Relaxed surfaces of Hf4ZrN6 (Cmcm)

Miller indices refer to the conventional cell with roughly a = 3.1 Å, b = 10.6 Å, c = 16.0 Å. A slab's termination, or an adsorbate's site, needn't be the most stable one. Unless it was free, the lattice is the bulk crystal's, which may come from another functional.

A (001) slab (16 Hf, 24 N and 4 Zr atoms), relaxed in r2SCAN:
44
Lattice="3.1189 0 0 0 10.5157 0 0 0 30.9915" pbc="T T F"
N 1.559 3.015 7.532
Zr 0 1.814 8.071
N 1.559 0.265 8.725
N 0 5.623 8.929
Hf 1.559 4.338 9.09
Hf 0 9.564 9.614
N 0 2.827 10.076
N 1.559 8.124 10.225
Hf 0 6.644 10.65
Hf 1.559 1.364 10.808
N 1.559 5.269 11.49
N 0 10.508 11.593
Hf 0 3.825 12.142
Hf 1.559 9.081 12.296
N 1.559 2.427 12.859
N 0 7.635 12.882
Hf 0 1.053 13.667
Hf 1.559 6.335 13.727
N 0 4.809 14.081
N 1.559 10.076 14.209
Zr 1.559 3.695 15.434
N 0 2.13 15.48
N 1.559 7.388 15.511
Zr 0 8.953 15.557
N 0 4.818 16.782
N 1.559 10.067 16.911
Hf 0 1.078 17.264
Hf 1.559 6.311 17.325
N 1.559 2.377 18.109
N 0 7.685 18.132
Hf 0 3.823 18.695
Hf 1.559 9.083 18.85
N 1.559 5.251 19.398
N 0 0.011 19.501
Hf 0 6.622 20.184
Hf 1.559 1.386 20.342
N 0 2.867 20.767
N 1.559 8.084 20.916
Hf 1.559 4.306 21.378
Hf 0 9.596 21.902
N 1.559 0.365 22.063
N 0 5.523 22.267
Zr 1.559 7.071 22.921
N 0 8.273 23.46

A (001) slab with CO added as an adsorbate (1 C, 32 Hf, 48 N, 1 O and 8 Zr atoms), relaxed in r2SCAN with the first 68 atoms held:
90
Lattice="6.2377 0 0 0 10.5157 0 0 0 30.9915" pbc="T T F"
N 1.559 3.015 6.282
N 4.678 3.015 6.282
Zr 0 1.814 6.821
Zr 3.119 1.814 6.821
N 1.559 0.265 7.475
N 4.678 0.265 7.475
N 0 5.623 7.679
N 3.119 5.623 7.679
Hf 1.559 4.338 7.84
Hf 4.678 4.338 7.84
Hf 0 9.564 8.364
Hf 3.119 9.564 8.364
N 0 2.827 8.826
N 3.119 2.827 8.826
N 1.559 8.124 8.975
N 4.678 8.124 8.975
Hf 0 6.644 9.4
Hf 3.119 6.644 9.4
Hf 1.559 1.364 9.558
Hf 4.678 1.364 9.558
N 1.559 5.269 10.24
N 4.678 5.269 10.24
N 0 10.508 10.343
N 3.119 10.508 10.343
Hf 0 3.825 10.892
Hf 3.119 3.825 10.892
Hf 1.559 9.081 11.046
Hf 4.678 9.081 11.046
N 1.559 2.427 11.609
N 4.678 2.427 11.609
N 0 7.635 11.632
N 3.119 7.635 11.632
Hf 0 1.053 12.417
Hf 3.119 1.053 12.417
Hf 1.559 6.335 12.477
Hf 4.678 6.335 12.477
N 0 4.809 12.831
N 3.119 4.809 12.831
N 1.559 10.076 12.959
N 4.678 10.076 12.959
N 0 2.13 14.23
N 3.119 2.13 14.23
Zr 1.559 3.695 14.184
Zr 4.678 3.695 14.184
N 1.559 7.388 14.261
N 4.678 7.388 14.261
Zr 0 8.953 14.307
Zr 3.119 8.953 14.307
N 0 4.818 15.532
N 3.119 4.818 15.532
N 1.559 10.067 15.661
N 4.678 10.067 15.661
Hf 0 1.078 16.014
Hf 3.119 1.078 16.014
Hf 1.559 6.311 16.075
Hf 4.678 6.311 16.075
N 1.559 2.377 16.859
N 4.678 2.377 16.859
N 0 7.685 16.882
N 3.119 7.685 16.882
Hf 0 3.823 17.445
Hf 3.119 3.823 17.445
Hf 1.559 9.083 17.6
Hf 4.678 9.083 17.6
N 1.559 5.251 18.148
N 4.678 5.251 18.148
N 0 0.011 18.251
N 3.119 0.011 18.251
Hf 0.012 6.611 18.938
Hf 3.107 6.611 18.938
Hf 1.559 1.389 19.083
Hf 4.678 1.389 19.081
N 3.134 2.865 19.497
N 6.223 2.865 19.497
N 1.56 8.078 19.664
N 4.678 8.082 19.658
Hf 4.678 4.298 20.128
Hf 1.56 4.262 20.217
Hf -0.001 9.602 20.644
Hf 3.119 9.602 20.644
N 1.559 0.369 20.806
N 4.678 0.369 20.808
N 3.139 5.562 20.996
N 6.218 5.562 20.996
Zr 1.56 7.087 21.682
Zr 4.678 7.086 21.665
N 0.002 8.29 22.207
N 3.117 8.29 22.207
C 1.56 3.176 22.262
O 1.562 2.715 23.298

A (001) slab with CO added as an adsorbate (1 C, 32 Hf, 48 N, 1 O and 8 Zr atoms), relaxed in r2SCAN with the first 68 atoms held:
90
Lattice="6.2377 0 0 0 10.5157 0 0 0 30.9915" pbc="T T F"
N 1.559 3.015 6.282
N 4.678 3.015 6.282
Zr 0 1.814 6.821
Zr 3.119 1.814 6.821
N 1.559 0.265 7.475
N 4.678 0.265 7.475
N 0 5.623 7.679
N 3.119 5.623 7.679
Hf 1.559 4.338 7.84
Hf 4.678 4.338 7.84
Hf 0 9.564 8.364
Hf 3.119 9.564 8.364
N 0 2.827 8.826
N 3.119 2.827 8.826
N 1.559 8.124 8.975
N 4.678 8.124 8.975
Hf 0 6.644 9.4
Hf 3.119 6.644 9.4
Hf 1.559 1.364 9.558
Hf 4.678 1.364 9.558
N 1.559 5.269 10.24
N 4.678 5.269 10.24
N 0 10.508 10.343
N 3.119 10.508 10.343
Hf 0 3.825 10.892
Hf 3.119 3.825 10.892
Hf 1.559 9.081 11.046
Hf 4.678 9.081 11.046
N 1.559 2.427 11.609
N 4.678 2.427 11.609
N 0 7.635 11.632
N 3.119 7.635 11.632
Hf 0 1.053 12.417
Hf 3.119 1.053 12.417
Hf 1.559 6.335 12.477
Hf 4.678 6.335 12.477
N 0 4.809 12.831
N 3.119 4.809 12.831
N 1.559 10.076 12.959
N 4.678 10.076 12.959
N 0 2.13 14.23
N 3.119 2.13 14.23
Zr 1.559 3.695 14.184
Zr 4.678 3.695 14.184
N 1.559 7.388 14.261
N 4.678 7.388 14.261
Zr 0 8.953 14.307
Zr 3.119 8.953 14.307
N 0 4.818 15.532
N 3.119 4.818 15.532
N 1.559 10.067 15.661
N 4.678 10.067 15.661
Hf 0 1.078 16.014
Hf 3.119 1.078 16.014
Hf 1.559 6.311 16.075
Hf 4.678 6.311 16.075
N 1.559 2.377 16.859
N 4.678 2.377 16.859
N 0 7.685 16.882
N 3.119 7.685 16.882
Hf 0 3.823 17.445
Hf 3.119 3.823 17.445
Hf 1.559 9.083 17.6
Hf 4.678 9.083 17.6
N 1.559 5.251 18.148
N 4.678 5.251 18.148
N 0 0.011 18.251
N 3.119 0.011 18.251
Hf 0.013 6.612 18.932
Hf 3.106 6.612 18.932
Hf 1.56 1.432 18.988
Hf 4.678 1.365 19.067
N 3.179 2.898 19.436
N 6.178 2.898 19.436
N 1.559 8.124 19.696
N 4.678 8.071 19.72
Hf 4.678 4.312 20.096
Hf 1.559 3.953 20.507
Hf 3.148 9.508 20.629
Hf 6.209 9.508 20.628
N 4.678 0.326 20.806
N 0.03 5.473 20.988
N 3.089 5.473 20.988
N 1.559 0.427 21.115
C 1.559 1.732 21.207
Zr 1.559 7.014 21.614
Zr 4.678 7.039 21.712
O 1.558 2.569 22.172
N 3.127 8.241 22.21
N 6.23 8.241 22.21

A (001) slab with CO added as an adsorbate (1 C, 32 Hf, 48 N, 1 O and 8 Zr atoms), relaxed in r2SCAN with the first 68 atoms held:
90
Lattice="6.2377 0 0 0 10.5157 0 0 0 30.9915" pbc="T T F"
N 1.559 3.015 6.282
N 4.678 3.015 6.282
Zr 0 1.814 6.821
Zr 3.119 1.814 6.821
N 1.559 0.265 7.475
N 4.678 0.265 7.475
N 0 5.623 7.679
N 3.119 5.623 7.679
Hf 1.559 4.338 7.84
Hf 4.678 4.338 7.84
Hf 0 9.564 8.364
Hf 3.119 9.564 8.364
N 0 2.827 8.826
N 3.119 2.827 8.826
N 1.559 8.124 8.975
N 4.678 8.124 8.975
Hf 0 6.644 9.4
Hf 3.119 6.644 9.4
Hf 1.559 1.364 9.558
Hf 4.678 1.364 9.558
N 1.559 5.269 10.24
N 4.678 5.269 10.24
N 0 10.508 10.343
N 3.119 10.508 10.343
Hf 0 3.825 10.892
Hf 3.119 3.825 10.892
Hf 1.559 9.081 11.046
Hf 4.678 9.081 11.046
N 1.559 2.427 11.609
N 4.678 2.427 11.609
N 0 7.635 11.632
N 3.119 7.635 11.632
Hf 0 1.053 12.417
Hf 3.119 1.053 12.417
Hf 1.559 6.335 12.477
Hf 4.678 6.335 12.477
N 0 4.809 12.831
N 3.119 4.809 12.831
N 1.559 10.076 12.959
N 4.678 10.076 12.959
N 0 2.13 14.23
N 3.119 2.13 14.23
Zr 1.559 3.695 14.184
Zr 4.678 3.695 14.184
N 1.559 7.388 14.261
N 4.678 7.388 14.261
Zr 0 8.953 14.307
Zr 3.119 8.953 14.307
N 0 4.818 15.532
N 3.119 4.818 15.532
N 1.559 10.067 15.661
N 4.678 10.067 15.661
Hf 0 1.078 16.014
Hf 3.119 1.078 16.014
Hf 1.559 6.311 16.075
Hf 4.678 6.311 16.075
N 1.559 2.377 16.859
N 4.678 2.377 16.859
N 0 7.685 16.882
N 3.119 7.685 16.882
Hf 0 3.823 17.445
Hf 3.119 3.823 17.445
Hf 1.559 9.083 17.6
Hf 4.678 9.083 17.6
N 1.559 5.251 18.148
N 4.678 5.251 18.148
N 0 0.011 18.251
N 3.119 0.011 18.251
Hf 3.114 6.623 18.941
Hf 0.004 6.644 18.961
Hf 1.555 1.383 19.097
Hf 4.681 1.384 19.099
N 3.119 2.853 19.525
N 6.234 2.867 19.52
N 1.557 8.06 19.664
N 4.693 8.082 19.657
Hf 1.569 4.3 20.125
Hf 4.661 4.298 20.123
Hf 3.11 9.562 20.624
Hf 6.233 9.559 20.641
N 1.546 0.332 20.797
N 4.686 0.327 20.8
N 0.011 5.574 20.934
N 3.103 5.509 21.086
Zr 4.611 6.98 21.708
Zr 1.627 6.947 21.854
N 3.112 8.269 22.175
N 0.015 8.401 22.375
C 6.056 7.448 23.314
O 0.855 6.879 23.853

A (001) slab (32 Hf, 48 N and 8 Zr atoms), relaxed in HSE06+D4 with the first 68 atoms held:
88
Lattice="6.2377 0 0 0 10.5157 0 0 0 30.9915" pbc="T T F"
N 1.559 3.015 6.282
N 4.678 3.015 6.282
Zr 0 1.814 6.821
Zr 3.119 1.814 6.821
N 1.559 0.265 7.475
N 4.678 0.265 7.475
N 0 5.623 7.679
N 3.119 5.623 7.679
Hf 1.559 4.338 7.84
Hf 4.678 4.338 7.84
Hf 0 9.564 8.364
Hf 3.119 9.564 8.364
N 0 2.827 8.826
N 3.119 2.827 8.826
N 1.559 8.124 8.975
N 4.678 8.124 8.975
Hf 0 6.644 9.4
Hf 3.119 6.644 9.4
Hf 1.559 1.364 9.558
Hf 4.678 1.364 9.558
N 1.559 5.269 10.24
N 4.678 5.269 10.24
N 0 10.508 10.343
N 3.119 10.508 10.343
Hf 0 3.825 10.892
Hf 3.119 3.825 10.892
Hf 1.559 9.081 11.046
Hf 4.678 9.081 11.046
N 1.559 2.427 11.609
N 4.678 2.427 11.609
N 0 7.635 11.632
N 3.119 7.635 11.632
Hf 0 1.053 12.417
Hf 3.119 1.053 12.417
Hf 1.559 6.335 12.477
Hf 4.678 6.335 12.477
N 0 4.809 12.831
N 3.119 4.809 12.831
N 1.559 10.076 12.959
N 4.678 10.076 12.959
N 0 2.13 14.23
N 3.119 2.13 14.23
Zr 1.559 3.695 14.184
Zr 4.678 3.695 14.184
N 1.559 7.388 14.261
N 4.678 7.388 14.261
Zr 0 8.953 14.307
Zr 3.119 8.953 14.307
N 0 4.818 15.532
N 3.119 4.818 15.532
N 1.559 10.067 15.661
N 4.678 10.067 15.661
Hf 0 1.078 16.014
Hf 3.119 1.078 16.014
Hf 1.559 6.311 16.075
Hf 4.678 6.311 16.075
N 1.559 2.377 16.859
N 4.678 2.377 16.859
N 0 7.685 16.882
N 3.119 7.685 16.882
Hf 0 3.823 17.445
Hf 3.119 3.823 17.445
Hf 1.559 9.083 17.6
Hf 4.678 9.083 17.6
N 1.559 5.251 18.148
N 4.678 5.251 18.148
N 0 0.011 18.251
N 3.119 0.011 18.251
Hf 0 6.615 18.912
Hf 3.119 6.615 18.912
Hf 1.559 1.389 19.076
Hf 4.678 1.389 19.076
N 0 2.865 19.501
N 3.119 2.865 19.501
N 1.559 8.081 19.637
N 4.678 8.081 19.637
Hf 1.559 4.305 20.117
Hf 4.678 4.305 20.117
Hf 0 9.593 20.617
Hf 3.119 9.593 20.617
N 1.559 0.354 20.783
N 4.678 0.354 20.783
N 0 5.524 20.993
N 3.119 5.524 20.993
Zr 1.559 7.071 21.624
Zr 4.678 7.071 21.624
N 0 8.252 22.158
N 3.119 8.252 22.158

A (001) slab with CO added as an adsorbate (1 C, 32 Hf, 48 N, 1 O and 8 Zr atoms), relaxed in HSE06+D4 with the first 68 atoms held:
90
Lattice="6.2377 0 0 0 10.5157 0 0 0 30.9915" pbc="T T F"
N 1.559 3.015 6.282
N 4.678 3.015 6.282
Zr 0 1.814 6.821
Zr 3.119 1.814 6.821
N 1.559 0.265 7.475
N 4.678 0.265 7.475
N 0 5.623 7.679
N 3.119 5.623 7.679
Hf 1.559 4.338 7.84
Hf 4.678 4.338 7.84
Hf 0 9.564 8.364
Hf 3.119 9.564 8.364
N 0 2.827 8.826
N 3.119 2.827 8.826
N 1.559 8.124 8.975
N 4.678 8.124 8.975
Hf 0 6.644 9.4
Hf 3.119 6.644 9.4
Hf 1.559 1.364 9.558
Hf 4.678 1.364 9.558
N 1.559 5.269 10.24
N 4.678 5.269 10.24
N 0 10.508 10.343
N 3.119 10.508 10.343
Hf 0 3.825 10.892
Hf 3.119 3.825 10.892
Hf 1.559 9.081 11.046
Hf 4.678 9.081 11.046
N 1.559 2.427 11.609
N 4.678 2.427 11.609
N 0 7.635 11.632
N 3.119 7.635 11.632
Hf 0 1.053 12.417
Hf 3.119 1.053 12.417
Hf 1.559 6.335 12.477
Hf 4.678 6.335 12.477
N 0 4.809 12.831
N 3.119 4.809 12.831
N 1.559 10.076 12.959
N 4.678 10.076 12.959
N 0 2.13 14.23
N 3.119 2.13 14.23
Zr 1.559 3.695 14.184
Zr 4.678 3.695 14.184
N 1.559 7.388 14.261
N 4.678 7.388 14.261
Zr 0 8.953 14.307
Zr 3.119 8.953 14.307
N 0 4.818 15.532
N 3.119 4.818 15.532
N 1.559 10.067 15.661
N 4.678 10.067 15.661
Hf 0 1.078 16.014
Hf 3.119 1.078 16.014
Hf 1.559 6.311 16.075
Hf 4.678 6.311 16.075
N 1.559 2.377 16.859
N 4.678 2.377 16.859
N 0 7.685 16.882
N 3.119 7.685 16.882
Hf 0 3.823 17.445
Hf 3.119 3.823 17.445
Hf 1.559 9.083 17.6
Hf 4.678 9.083 17.6
N 1.559 5.251 18.148
N 4.678 5.251 18.148
N 0 0.011 18.251
N 3.119 0.011 18.251
Hf 0.006 6.609 18.912
Hf 3.113 6.609 18.912
Hf 1.559 1.435 18.975
Hf 4.678 1.37 19.05
N 3.18 2.893 19.416
N 6.177 2.893 19.416
N 1.559 8.126 19.667
N 4.678 8.084 19.682
Hf 4.678 4.317 20.086
Hf 1.56 3.976 20.473
Hf 3.148 9.514 20.597
Hf 6.209 9.514 20.597
N 4.678 0.32 20.78
N 0.034 5.469 20.97
N 3.085 5.469 20.97
N 1.559 0.433 21.068
C 1.56 1.738 21.173
Zr 1.559 7.017 21.567
Zr 4.678 7.046 21.651
O 1.561 2.567 22.13
N 3.126 8.223 22.156
N 6.231 8.223 22.156
